Relaxed crystal structures

La2PI (R-3m), relaxed in r2SCAN+rVV10:
{"group": "R-3m", "cell": {"a": 4.304, "c": 23.201}, "sites": [["La", "6c", 0, 0, 0.2688], ["P", "3a", 0, 0, 0], ["I", "3b", 0, 0, 0.5]]}

La3P2I (P-3m1), relaxed in r2SCAN+rVV10:
{"group": "P-3m1", "cell": {"a": 4.317, "c": 11.139}, "sites": [["La", "1a", 0, 0, 0], ["P", "2d", "1/3", "2/3", 0.1566], ["La", "2d", "1/3", "2/3", 0.7156], ["I", "1b", 0, 0, 0.5]]}

LaI (R-3m), relaxed in r2SCAN+rVV10:
{"group": "R-3m", "cell": {"a": 3.93, "c": 14.87}, "sites": [["La", "3a", 0, 0, 0], ["I", "3b", 0, 0, 0.5]]}

La3P2I (Immm), relaxed in r2SCAN+rVV10:
{"group": "Immm", "cell": {"a": 4.273, "b": 13.325, "c": 6.204}, "sites": [["I", "2a", 0, 0, 0], ["P", "4g", 0, 0.3397, 0], ["La", "2c", 0.5, 0.5, 0], ["La", "4h", 0, 0.308, 0.5]]}

La3P2 (Immm), relaxed in r2SCAN+rVV10:
{"group": "Immm", "cell": {"a": 4.192, "b": 12.688, "c": 5.955}, "sites": [["P", "4g", 0, 0.3324, 0], ["La", "2c", 0.5, 0.5, 0], ["La", "4h", 0, 0.3283, 0.5]]}
